Relaxed structures from a DFT study of AlH(CH3)2 adsorbed on Al-terminated θ-CuAl2(001) precovered with 2.2 acac per nm²

They can include metastable forms and reference structures, such as a clean host or a free molecule. Learned potentials proposed many of the starting structures, and made any amorphous part.

A slab (Al81C22Cu30H35O8), relaxed in rev-vdW-DF2 with the first 60 atoms held:
176
Lattice="13.5152 0 0 0 13.5152 0 0 0 27.5" pbc="T T F"
Al 2.275 0.068 6
Al 5.474 0.428 6
Al 13.447 2.275 6
Al 3.131 2.635 6
Al 7.681 2.771 6
Al 10.88 3.131 6
Al 5.338 4.978 6
Al 8.537 5.338 6
Al 13.087 5.474 6
Al 2.771 5.834 6
Al 10.744 7.681 6
Al 0.428 8.041 6
Al 4.978 8.177 6
Al 8.177 8.537 6
Al 2.635 10.384 6
Al 5.834 10.744 6
Al 10.384 10.88 6
Al 0.068 11.24 6
Al 8.041 13.087 6
Al 11.24 13.447 6
Cu 0 0 7.218
Cu 9.461 1.352 7.218
Cu 5.406 2.703 7.218
Cu 1.352 4.055 7.218
Cu 10.812 5.406 7.218
Cu 6.758 6.758 7.218
Cu 2.703 8.109 7.218
Cu 12.164 9.461 7.218
Cu 8.109 10.812 7.218
Cu 4.055 12.164 7.218
Al 3.987 0.924 8.435
Al 7.186 1.284 8.435
Al 11.736 1.419 8.435
Al 1.419 1.779 8.435
Al 9.393 3.627 8.435
Al 12.591 3.987 8.435
Al 3.627 4.122 8.435
Al 6.826 4.482 8.435
Al 1.284 6.33 8.435
Al 4.482 6.69 8.435
Al 9.033 6.826 8.435
Al 12.232 7.186 8.435
Al 6.69 9.033 8.435
Al 9.889 9.393 8.435
Al 0.924 9.529 8.435
Al 4.122 9.889 8.435
Al 12.096 11.736 8.435
Al 1.779 12.096 8.435
Al 6.33 12.232 8.435
Al 9.529 12.591 8.435
Cu 0 0 9.653
Cu 9.461 1.352 9.653
Cu 5.406 2.703 9.653
Cu 1.352 4.055 9.653
Cu 10.812 5.406 9.653
Cu 6.758 6.758 9.653
Cu 2.703 8.109 9.653
Cu 12.164 9.461 9.653
Cu 8.109 10.812 9.653
Cu 4.055 12.164 9.653
Al 8.512 5.248 10.68
Al 11.203 13.4 10.723
Al 2.267 0.11 10.766
Al 5.486 0.41 10.792
Al 3.103 2.623 10.775
Al 13.073 5.515 10.812
Al 2.812 5.842 10.812
Al 0.409 8.11 10.839
Al 4.978 8.216 10.814
Al 8.23 8.505 10.835
Al 2.621 10.386 10.828
Al 10.369 10.883 10.763
Al 0.097 11.235 10.844
Al 13.493 2.27 10.919
Al 7.629 2.717 10.893
Al 10.917 3.113 10.864
Al 5.337 4.98 10.882
Al 5.822 10.788 10.894
Al 8.025 13.071 10.91
Al 10.841 7.662 10.983
Cu 6.739 6.714 12.04
Cu 5.351 2.747 12.127
Cu 1.299 4.079 12.141
Cu 10.835 5.403 12.121
Cu 2.679 8.15 12.133
Cu 12.161 9.539 12.105
Cu 4.014 12.207 12.05
Cu 0.034 13.492 12.136
Cu 8.053 10.768 12.232
Cu 9.405 1.358 12.254
Al 1.098 6.435 12.895
Al 3.803 0.971 13.039
Al 11.746 1.356 12.975
Al 9.156 3.818 12.978
Al 3.553 4.193 13.027
Al 8.932 6.678 13.016
Al 11.832 11.844 12.987
Al 6.901 1.124 13.114
Al 6.52 8.975 13.052
Al 9.93 9.435 13.116
Al 1.792 12.095 13.07
Al 3.985 10.022 13.217
Al 12.569 4.192 13.306
Al 4.521 6.976 13.251
Al 1.351 1.859 13.42
Al 6.673 4.556 13.397
Al 6.166 12.095 13.37
Al 9.325 12.573 13.394
Al 0.645 9.207 13.488
Al 12.266 6.943 14.088
O 12.31 2.582 14.249
O 9.488 7.976 14.224
O 4.191 5.464 14.285
O 1.551 10.666 14.268
O 5.513 7.98 14.528
H 7.351 1.65 14.749
Al 9.061 1.413 14.75
O 12.633 5.168 14.923
C 2.93 10.361 14.938
C 0.052 2.251 15.022
C 5.443 4.99 15.03
O 13.199 8.534 15.013
O 5.596 11.547 15.009
C 10.618 7.547 15.162
H 12.98 0.165 15.286
H 4.599 2.992 15.286
H 2.421 8.266 15.358
H 8.689 11.873 15.438
H 9.656 5.618 15.536
C 9.026 12.919 15.575
C 6.068 7.405 15.662
C 3.32 11.587 15.682
C 4.586 12.082 15.726
C 12.31 9.224 15.807
H 13.258 11.152 15.821
C 13.275 1.035 15.896
C 0.446 3.41 15.867
C 5.006 3.817 15.893
C 0.04 4.699 15.854
C 6.011 6.074 15.876
C 11.038 8.772 15.89
C 2.743 9.184 15.882
H 5.429 0.526 15.966
H 10.527 3.181 16.015
H 7.548 8.908 16.039
C 10.013 6.504 16.09
H 9.975 12.875 16.132
H 1.064 6.548 16.243
H 8.237 13.327 16.237
C 9.746 2.459 16.289
H 3.714 8.964 16.349
H 0.671 0.754 16.447
H 5.873 3.415 16.442
H 2.574 12.037 16.352
C 12.818 10.429 16.525
H 12.477 1.248 16.63
H 1.189 3.159 16.63
H 4.238 4.128 16.626
C 6.71 8.409 16.562
H 10.336 9.279 16.565
C 4.976 13.248 16.587
H 8.903 3.015 16.733
H 9.164 6.919 16.66
H 2.02 9.401 16.686
C 0.537 5.749 16.793
H 6.482 5.722 16.8
H 10.771 6.149 16.805
H 5.996 9.203 16.837
H 4.115 0.15 17.126
H 10.157 1.796 17.069
H 11.999 10.911 17.076
H 0.099 10.158 17.237
H 13.213 6.228 17.325
H 5.742 12.939 17.318
H 1.225 5.322 17.534
H 7.097 7.939 17.474

A slab (Al81C22Cu30H35O8), relaxed in rev-vdW-DF2 with the first 60 atoms held:
176
Lattice="13.5152 0 0 0 13.5152 0 0 0 27.5" pbc="T T F"
Al 2.275 0.068 6
Al 5.474 0.428 6
Al 13.447 2.275 6
Al 3.131 2.635 6
Al 7.681 2.771 6
Al 10.88 3.131 6
Al 5.338 4.978 6
Al 8.537 5.338 6
Al 13.087 5.474 6
Al 2.771 5.834 6
Al 10.744 7.681 6
Al 0.428 8.041 6
Al 4.978 8.177 6
Al 8.177 8.537 6
Al 2.635 10.384 6
Al 5.834 10.744 6
Al 10.384 10.88 6
Al 0.068 11.24 6
Al 8.041 13.087 6
Al 11.24 13.447 6
Cu 0 0 7.218
Cu 9.461 1.352 7.218
Cu 5.406 2.703 7.218
Cu 1.352 4.055 7.218
Cu 10.812 5.406 7.218
Cu 6.758 6.758 7.218
Cu 2.703 8.109 7.218
Cu 12.164 9.461 7.218
Cu 8.109 10.812 7.218
Cu 4.055 12.164 7.218
Al 3.987 0.924 8.435
Al 7.186 1.284 8.435
Al 11.736 1.419 8.435
Al 1.419 1.779 8.435
Al 9.393 3.627 8.435
Al 12.591 3.987 8.435
Al 3.627 4.122 8.435
Al 6.826 4.482 8.435
Al 1.284 6.33 8.435
Al 4.482 6.69 8.435
Al 9.033 6.826 8.435
Al 12.232 7.186 8.435
Al 6.69 9.033 8.435
Al 9.889 9.393 8.435
Al 0.924 9.529 8.435
Al 4.122 9.889 8.435
Al 12.096 11.736 8.435
Al 1.779 12.096 8.435
Al 6.33 12.232 8.435
Al 9.529 12.591 8.435
Cu 0 0 9.653
Cu 9.461 1.352 9.653
Cu 5.406 2.703 9.653
Cu 1.352 4.055 9.653
Cu 10.812 5.406 9.653
Cu 6.758 6.758 9.653
Cu 2.703 8.109 9.653
Cu 12.164 9.461 9.653
Cu 8.109 10.812 9.653
Cu 4.055 12.164 9.653
Al 13.377 2.308 10.749
Al 2.261 0.102 10.847
Al 5.555 0.435 10.807
Al 7.685 2.783 10.84
Al 10.844 3.135 10.83
Al 13.13 5.502 10.775
Al 0.428 8.058 10.829
Al 4.975 8.152 10.791
Al 8.174 8.507 10.814
Al 2.623 10.427 10.829
Al 5.804 10.695 10.791
Al 0.033 11.261 10.842
Al 3.158 2.708 10.851
Al 5.368 4.954 10.864
Al 8.522 5.333 10.916
Al 2.828 5.849 10.909
Al 10.72 7.695 10.855
Al 10.373 10.864 10.906
Al 8.111 13.085 10.879
Al 11.218 13.441 10.879
Cu 10.86 5.397 12.022
Cu 9.497 1.388 12.069
Cu 1.381 4.107 12.104
Cu 2.698 8.176 12.117
Cu 8.107 10.815 12.129
Cu 13.458 13.513 12.144
Cu 5.433 2.685 12.152
Cu 6.721 6.707 12.211
Cu 12.134 9.452 12.2
Cu 4.073 12.201 12.164
Al 3.83 0.994 12.993
Al 12.562 3.88 13.016
Al 12.402 7.05 13.017
Al 6.592 9.124 13.039
Al 0.995 9.736 12.977
Al 6.388 12.405 12.996
Al 1.246 1.8 13.06
Al 9.092 6.753 13.222
Al 9.754 9.29 13.232
Al 12.051 11.807 13.191
Al 7.421 1.648 13.324
Al 1.389 6.337 13.263
Al 1.8 12.239 13.339
Al 9.527 12.614 13.296
Al 11.635 1.39 13.353
Al 9.488 3.756 13.358
Al 4.583 7.364 13.389
Al 3.988 10.053 13.386
Al 6.108 4.66 13.545
Al 3.266 3.598 13.641
O 7.102 0.08 14.268
O 4.419 4.875 14.294
O 8.131 2.989 14.404
O 9.363 5.348 14.507
Al 12.065 9.628 14.734
C 3.992 6.146 14.928
H 10.312 9.682 14.859
O 11.165 0.789 14.979
C 8.438 12.994 14.993
O 3.532 10.418 15.136
O 1.835 12.756 15.085
C 7.102 3.823 15.154
C 2.502 6.062 15.225
H 7.375 11.083 15.17
H 12.657 12.555 15.215
H 5.673 2.146 15.274
O 2.331 3.682 15.284
C 12.426 11.518 15.51
C 1.911 4.857 15.667
H 2.124 6.961 15.73
C 8.885 5.419 15.812
C 7.881 11.836 15.8
C 8.985 0.499 15.911
C 10.22 1.066 15.89
C 6.199 2.863 15.925
H 13.353 4.409 15.915
C 7.798 4.702 16.122
H 5.841 6.417 16.069
H 12.41 7.393 16.073
H 13.311 11.2 16.089
C 4.755 6.333 16.234
C 12.683 8.448 16.205
H 11.555 11.61 16.185
C 2.386 12.933 16.234
H 9.76 7.316 16.297
H 0.268 8.507 16.281
C 3.925 10.939 16.251
H 8.708 11.322 16.315
H 2.096 1.519 16.446
H 10.889 3.027 16.416
H 5.707 9.756 16.355
H 5.425 3.442 16.452
C 0.669 4.841 16.505
H 7.168 12.199 16.564
H 6.774 2.288 16.669
C 9.68 6.296 16.715
H 4.417 7.264 16.713
H 8.346 0.786 16.757
H 10.71 5.916 16.823
C 3.404 12.129 16.775
C 10.653 2.071 16.919
H 4.564 5.501 16.937
H 0.384 5.838 16.86
C 1.862 0.594 17.003
C 4.941 10.161 17.036
H 0.763 0.531 17.054
H 7.421 4.742 17.148
H 12.257 8.802 17.16
H 11.578 1.735 17.415
H 0.83 4.169 17.363
H 4.444 9.297 17.508
H 9.876 2.254 17.673
H 9.219 6.355 17.71
H 3.786 12.434 17.749
H 5.413 10.761 17.823
H 2.279 0.659 18.015

A slab (Al81C22Cu30H35O8), relaxed in rev-vdW-DF2 with the first 60 atoms held:
176
Lattice="13.5152 0 0 0 13.5152 0 0 0 27.5" pbc="T T F"
Al 2.275 0.068 6
Al 5.474 0.428 6
Al 13.447 2.275 6
Al 3.131 2.635 6
Al 7.681 2.771 6
Al 10.88 3.131 6
Al 5.338 4.978 6
Al 8.537 5.338 6
Al 13.087 5.474 6
Al 2.771 5.834 6
Al 10.744 7.681 6
Al 0.428 8.041 6
Al 4.978 8.177 6
Al 8.177 8.537 6
Al 2.635 10.384 6
Al 5.834 10.744 6
Al 10.384 10.88 6
Al 0.068 11.24 6
Al 8.041 13.087 6
Al 11.24 13.447 6
Cu 0 0 7.218
Cu 9.461 1.352 7.218
Cu 5.406 2.703 7.218
Cu 1.352 4.055 7.218
Cu 10.812 5.406 7.218
Cu 6.758 6.758 7.218
Cu 2.703 8.109 7.218
Cu 12.164 9.461 7.218
Cu 8.109 10.812 7.218
Cu 4.055 12.164 7.218
Al 3.987 0.924 8.435
Al 7.186 1.284 8.435
Al 11.736 1.419 8.435
Al 1.419 1.779 8.435
Al 9.393 3.627 8.435
Al 12.591 3.987 8.435
Al 3.627 4.122 8.435
Al 6.826 4.482 8.435
Al 1.284 6.33 8.435
Al 4.482 6.69 8.435
Al 9.033 6.826 8.435
Al 12.232 7.186 8.435
Al 6.69 9.033 8.435
Al 9.889 9.393 8.435
Al 0.924 9.529 8.435
Al 4.122 9.889 8.435
Al 12.096 11.736 8.435
Al 1.779 12.096 8.435
Al 6.33 12.232 8.435
Al 9.529 12.591 8.435
Cu 0 0 9.653
Cu 9.461 1.352 9.653
Cu 5.406 2.703 9.653
Cu 1.352 4.055 9.653
Cu 10.812 5.406 9.653
Cu 6.758 6.758 9.653
Cu 2.703 8.109 9.653
Cu 12.164 9.461 9.653
Cu 8.109 10.812 9.653
Cu 4.055 12.164 9.653
Al 2.279 0.06 10.774
Al 5.5 0.404 10.815
Al 3.107 2.609 10.813
Al 7.706 2.797 10.813
Al 5.313 5.002 10.814
Al 8.534 5.348 10.776
Al 2.764 5.829 10.773
Al 10.626 7.692 10.774
Al 0.42 7.927 10.771
Al 10.395 10.997 10.775
Al 0.182 11.23 10.776
Al 8.049 13.092 10.773
Al 11.271 0.049 10.919
Al 13.441 2.271 10.927
Al 10.886 3.135 10.929
Al 13.058 5.357 10.912
Al 4.975 8.183 10.931
Al 8.056 8.568 10.917
Al 2.753 10.354 10.918
Al 5.837 10.738 10.93
Cu 9.436 1.388 12.077
Cu 5.406 2.702 12.115
Cu 1.378 4.019 12.077
Cu 6.723 6.731 12.077
Cu 4.089 12.19 12.076
Cu 0.013 0.003 12.182
Cu 10.796 5.404 12.185
Cu 2.708 8.095 12.183
Cu 12.162 9.46 12.176
Cu 8.102 10.829 12.181
Al 12.398 7.133 12.938
Al 9.834 9.24 12.946
Al 0.972 9.683 12.95
Al 3.852 0.997 13.013
Al 7.115 1.153 13.016
Al 3.7 4.253 13.015
Al 6.959 4.407 13.016
Al 11.941 11.782 12.958
Al 1.669 6.148 13.291
Al 8.847 6.448 13.299
Al 1.96 12.473 13.291
Al 9.152 12.772 13.289
Al 11.656 1.451 13.378
Al 1.323 1.843 13.387
Al 9.487 3.562 13.391
Al 12.669 3.954 13.361
Al 4.549 6.781 13.389
Al 6.657 8.95 13.382
Al 4.154 9.971 13.382
Al 6.265 12.142 13.387
O 0.089 6.509 14.235
O 9.221 8.025 14.229
O 1.592 10.899 14.23
O 10.724 12.411 14.231
C 13.193 5.191 14.949
C 11.146 0.212 14.96
O 0.877 2.486 15.02
O 9.953 2.911 15.016
O 5.212 7.242 15.01
C 7.901 8.442 14.961
C 2.909 10.484 14.96
O 5.602 11.681 15.009
H 11.246 6.094 15.42
H 2.06 8.517 15.407
H 8.747 10.411 15.404
H 13.117 12.878 15.393
H 11.51 8.985 15.515
C 9.926 0.641 15.7
C 9.428 1.909 15.738
C 1.397 3.493 15.735
C 0.898 4.761 15.689
C 6.212 6.717 15.734
C 7.48 7.216 15.698
C 3.334 11.71 15.693
C 4.602 12.209 15.729
H 5.382 0.677 15.936
C 12.083 5.57 15.91
C 2.514 9.38 15.926
C 8.292 9.55 15.925
C 12.258 13.331 15.918
H 3.384 2.727 15.955
H 7.445 2.69 15.951
H 5.435 4.733 15.951
H 12.984 9.786 16.101
H 12.627 0.719 16.429
H 11.68 4.67 16.398
H 1.335 5.494 16.383
H 8.209 6.789 16.401
H 3.415 9.013 16.442
C 11.996 9.411 16.409
H 7.385 9.916 16.43
H 2.603 12.148 16.388
H 9.487 13.424 16.394
C 8.256 2.295 16.59
C 2.57 3.119 16.592
C 5.826 5.547 16.588
C 4.988 13.384 16.577
H 12.506 6.213 16.718
H 9 9.186 16.69
H 1.8 9.747 16.685
H 11.382 10.282 16.695
H 11.899 12.614 16.678
H 4.14 0.252 17.159
H 7.874 1.447 17.173
H 2.945 3.971 17.172
H 6.673 5.17 17.175
H 2.287 2.306 17.279
H 8.543 3.108 17.276
H 5.01 5.836 17.271
H 5.801 13.099 17.264
Al 12.061 8.081 17.851
H 1.089 7.642 18.081
H 10.673 7.503 18.411
C 0.23 7.648 18.771
H 0.199 6.677 19.289
H 0.45 8.413 19.537

A slab (Al81C22Cu30H35O8), relaxed in rev-vdW-DF2 with the first 60 atoms held:
176
Lattice="13.5152 0 0 0 13.5152 0 0 0 27.5" pbc="T T F"
Al 2.275 0.068 6
Al 5.474 0.428 6
Al 13.447 2.275 6
Al 3.131 2.635 6
Al 7.681 2.771 6
Al 10.88 3.131 6
Al 5.338 4.978 6
Al 8.537 5.338 6
Al 13.087 5.474 6
Al 2.771 5.834 6
Al 10.744 7.681 6
Al 0.428 8.041 6
Al 4.978 8.177 6
Al 8.177 8.537 6
Al 2.635 10.384 6
Al 5.834 10.744 6
Al 10.384 10.88 6
Al 0.068 11.24 6
Al 8.041 13.087 6
Al 11.24 13.447 6
Cu 0 0 7.218
Cu 9.461 1.352 7.218
Cu 5.406 2.703 7.218
Cu 1.352 4.055 7.218
Cu 10.812 5.406 7.218
Cu 6.758 6.758 7.218
Cu 2.703 8.109 7.218
Cu 12.164 9.461 7.218
Cu 8.109 10.812 7.218
Cu 4.055 12.164 7.218
Al 3.987 0.924 8.435
Al 7.186 1.284 8.435
Al 11.736 1.419 8.435
Al 1.419 1.779 8.435
Al 9.393 3.627 8.435
Al 12.591 3.987 8.435
Al 3.627 4.122 8.435
Al 6.826 4.482 8.435
Al 1.284 6.33 8.435
Al 4.482 6.69 8.435
Al 9.033 6.826 8.435
Al 12.232 7.186 8.435
Al 6.69 9.033 8.435
Al 9.889 9.393 8.435
Al 0.924 9.529 8.435
Al 4.122 9.889 8.435
Al 12.096 11.736 8.435
Al 1.779 12.096 8.435
Al 6.33 12.232 8.435
Al 9.529 12.591 8.435
Cu 0 0 9.653
Cu 9.461 1.352 9.653
Cu 5.406 2.703 9.653
Cu 1.352 4.055 9.653
Cu 10.812 5.406 9.653
Cu 6.758 6.758 9.653
Cu 2.703 8.109 9.653
Cu 12.164 9.461 9.653
Cu 8.109 10.812 9.653
Cu 4.055 12.164 9.653
Al 8.526 5.257 10.705
Al 11.21 13.416 10.742
Al 2.262 0.108 10.768
Al 5.472 0.428 10.849
Al 3.104 2.626 10.765
Al 7.642 2.744 10.846
Al 13.068 5.508 10.822
Al 2.819 5.83 10.813
Al 0.409 8.103 10.836
Al 4.978 8.201 10.821
Al 8.233 8.488 10.835
Al 2.628 10.386 10.837
Al 10.359 10.89 10.795
Al 0.104 11.232 10.837
Al 8.008 13.081 10.807
Al 13.482 2.267 10.932
Al 10.922 3.109 10.854
Al 5.348 4.961 10.896
Al 5.813 10.77 10.898
Al 10.843 7.638 10.988
Cu 6.741 6.702 12.045
Cu 9.429 1.373 12.132
Cu 10.815 5.366 12.127
Cu 2.686 8.145 12.134
Cu 12.153 9.524 12.114
Cu 4.029 12.222 12.069
Cu 5.378 2.713 12.15
Cu 1.299 4.071 12.15
Cu 8.054 10.743 12.211
Cu 0.015 13.503 12.156
Al 1.102 6.432 12.89
Al 3.742 1 13.028
Al 11.676 1.346 13.029
Al 9.157 3.698 13.026
Al 3.562 4.163 13.036
Al 11.894 11.811 13.017
Al 7.103 1.084 13.063
Al 8.91 6.589 13.069
Al 6.52 8.965 13.059
Al 9.896 9.346 13.083
Al 1.782 12.074 13.06
Al 3.993 10.029 13.227
Al 9.392 12.62 13.168
Al 12.563 4.179 13.316
Al 4.52 6.962 13.258
Al 6.687 4.537 13.414
Al 6.222 12.09 13.398
Al 1.294 1.865 13.454
Al 0.637 9.187 13.496
Al 12.271 6.935 14.095
O 9.474 7.918 14.242
O 12.25 2.588 14.286
O 4.193 5.446 14.289
O 1.542 10.648 14.267
O 5.51 7.965 14.535
O 12.65 5.177 14.921
C 2.92 10.361 14.94
C 5.445 4.977 15.038
O 13.196 8.509 15.025
O 5.57 11.557 15.005
C 13.508 2.247 15.06
C 10.618 7.519 15.172
H 12.912 0.164 15.331
H 4.599 2.98 15.3
H 2.438 8.264 15.37
H 9.703 5.571 15.588
C 6.067 7.393 15.669
C 3.297 11.601 15.669
C 4.559 12.106 15.708
C 12.304 9.201 15.817
H 13.26 11.124 15.837
H 5.408 0.548 15.897
C 13.192 1.042 15.936
C 0.408 3.403 15.899
C 5.007 3.807 15.906
C 0.041 4.703 15.864
C 6.011 6.062 15.884
C 11.03 8.753 15.891
C 2.745 9.188 15.89
H 7.544 8.9 16.046
C 10.041 6.477 16.123
H 1.146 6.511 16.204
H 2.543 12.056 16.328
H 3.717 8.984 16.363
H 0.568 0.766 16.522
H 5.872 3.406 16.458
C 12.813 10.402 16.54
C 4.939 13.296 16.537
H 12.368 1.266 16.639
H 4.239 4.12 16.637
C 6.707 8.399 16.568
H 10.323 9.265 16.557
H 1.143 3.141 16.667
H 9.185 6.885 16.689
H 2.016 9.401 16.69
H 6.481 5.71 16.809
C 0.578 5.757 16.775
H 10.816 6.158 16.837
H 5.993 9.191 16.844
H 4.07 0.218 17.047
H 11.996 10.888 17.087
H 13.276 6.293 17.287
H 0.091 10.127 17.253
H 5.693 13.01 17.289
H 1.239 5.323 17.536
H 7.094 7.931 17.483
H 11.719 5.063 19.083
H 8.029 3.961 19.681
H 12.051 6.629 19.863
C 11.573 5.649 20.007
Al 9.665 5.761 20.446
C 8.585 4.136 20.619
H 8.954 7.187 20.607
H 9.188 3.234 20.803
H 12.134 5.115 20.792
H 7.828 4.213 21.414

A slab (Al81C22Cu30H35O8), relaxed in rev-vdW-DF2 with the first 60 atoms held:
176
Lattice="13.5152 0 0 0 13.5152 0 0 0 27.5" pbc="T T F"
Al 2.275 0.068 6
Al 5.474 0.428 6
Al 13.447 2.275 6
Al 3.131 2.635 6
Al 7.681 2.771 6
Al 10.88 3.131 6
Al 5.338 4.978 6
Al 8.537 5.338 6
Al 13.087 5.474 6
Al 2.771 5.834 6
Al 10.744 7.681 6
Al 0.428 8.041 6
Al 4.978 8.177 6
Al 8.177 8.537 6
Al 2.635 10.384 6
Al 5.834 10.744 6
Al 10.384 10.88 6
Al 0.068 11.24 6
Al 8.041 13.087 6
Al 11.24 13.447 6
Cu 0 0 7.218
Cu 9.461 1.352 7.218
Cu 5.406 2.703 7.218
Cu 1.352 4.055 7.218
Cu 10.812 5.406 7.218
Cu 6.758 6.758 7.218
Cu 2.703 8.109 7.218
Cu 12.164 9.461 7.218
Cu 8.109 10.812 7.218
Cu 4.055 12.164 7.218
Al 3.987 0.924 8.435
Al 7.186 1.284 8.435
Al 11.736 1.419 8.435
Al 1.419 1.779 8.435
Al 9.393 3.627 8.435
Al 12.591 3.987 8.435
Al 3.627 4.122 8.435
Al 6.826 4.482 8.435
Al 1.284 6.33 8.435
Al 4.482 6.69 8.435
Al 9.033 6.826 8.435
Al 12.232 7.186 8.435
Al 6.69 9.033 8.435
Al 9.889 9.393 8.435
Al 0.924 9.529 8.435
Al 4.122 9.889 8.435
Al 12.096 11.736 8.435
Al 1.779 12.096 8.435
Al 6.33 12.232 8.435
Al 9.529 12.591 8.435
Cu 0 0 9.653
Cu 9.461 1.352 9.653
Cu 5.406 2.703 9.653
Cu 1.352 4.055 9.653
Cu 10.812 5.406 9.653
Cu 6.758 6.758 9.653
Cu 2.703 8.109 9.653
Cu 12.164 9.461 9.653
Cu 8.109 10.812 9.653
Cu 4.055 12.164 9.653
Al 2.278 0.057 10.779
Al 5.499 0.405 10.814
Al 3.106 2.609 10.813
Al 7.705 2.797 10.812
Al 5.313 5.002 10.818
Al 8.534 5.346 10.772
Al 2.765 5.827 10.771
Al 10.63 7.69 10.778
Al 0.418 7.921 10.773
Al 10.392 10.994 10.773
Al 0.183 11.23 10.776
Al 8.046 13.093 10.769
Al 11.269 0.047 10.911
Al 13.442 2.27 10.932
Al 10.887 3.136 10.925
Al 13.056 5.355 10.921
Al 4.977 8.182 10.929
Al 8.062 8.568 10.918
Al 2.753 10.354 10.913
Al 5.838 10.738 10.931
Cu 9.434 1.389 12.075
Cu 5.406 2.704 12.115
Cu 1.374 4.018 12.078
Cu 6.727 6.732 12.075
Cu 4.089 12.192 12.076
Cu 0.015 0 12.189
Cu 10.8 5.405 12.182
Cu 2.712 8.091 12.176
Cu 12.166 9.46 12.176
Cu 8.105 10.825 12.182
Al 0.981 9.678 12.942
Al 11.93 11.787 12.942
Al 3.853 1 13.018
Al 7.113 1.153 13.013
Al 3.693 4.249 13.02
Al 6.966 4.409 13.011
Al 12.389 7.14 12.958
Al 9.843 9.242 12.954
Al 1.662 6.151 13.284
Al 8.855 6.451 13.291
Al 1.968 12.47 13.306
Al 9.142 12.773 13.285
Al 11.656 1.454 13.355
Al 1.327 1.843 13.392
Al 9.495 3.563 13.389
Al 12.672 3.955 13.389
Al 4.548 6.775 13.383
Al 6.661 8.948 13.381
Al 4.159 9.967 13.369
Al 6.265 12.14 13.387
O 0.095 6.513 14.23
O 9.221 8.025 14.232
O 1.597 10.885 14.227
O 10.718 12.419 14.234
C 11.124 0.223 14.945
O 0.826 2.503 15.006
O 9.926 2.931 15.03
C 13.175 5.204 14.965
O 5.214 7.244 15.002
C 7.905 8.439 14.961
C 2.921 10.469 14.952
O 5.611 11.678 15.009
H 11.208 6.071 15.377
H 2.082 8.495 15.388
H 8.75 10.408 15.405
H 13.079 12.854 15.413
C 9.903 0.652 15.685
C 9.406 1.92 15.737
C 1.354 3.491 15.748
C 0.869 4.764 15.716
C 6.211 6.714 15.725
C 7.48 7.213 15.694
H 12.909 9.859 15.721
C 3.339 11.693 15.692
C 4.605 12.196 15.73
H 5.437 4.727 15.925
C 12.063 5.624 15.913
C 2.539 9.353 15.912
C 8.298 9.546 15.926
C 12.234 13.36 15.909
H 5.365 0.672 15.953
H 3.321 2.676 15.986
H 7.421 2.691 15.955
H 12.622 0.742 16.413
H 11.687 4.733 16.441
H 1.308 5.486 16.42
H 8.21 6.772 16.388
H 3.451 8.984 16.407
H 7.394 9.912 16.439
H 2.609 12.114 16.397
H 9.461 13.428 16.37
H 11.321 9.588 16.477
C 8.23 2.289 16.592
C 2.506 3.078 16.614
C 5.823 5.538 16.57
C 4.983 13.367 16.588
H 12.424 6.354 16.658
H 9.011 9.18 16.686
H 1.838 9.711 16.683
C 12.396 9.713 16.685
H 11.795 12.693 16.691
H 12.761 8.75 17.084
H 4.133 0.218 17.178
H 7.848 1.432 17.16
H 2.891 3.915 17.211
H 6.668 5.158 17.159
H 5.002 5.819 17.249
H 2.193 2.263 17.288
H 8.514 3.092 17.291
H 5.803 13.084 17.267
Al 12.761 11.186 17.936
H 0.724 11.808 18.004
H 10.428 11.559 19.027
C 11.476 11.71 19.328
H 11.599 12.763 19.627
H 11.636 11.106 20.239
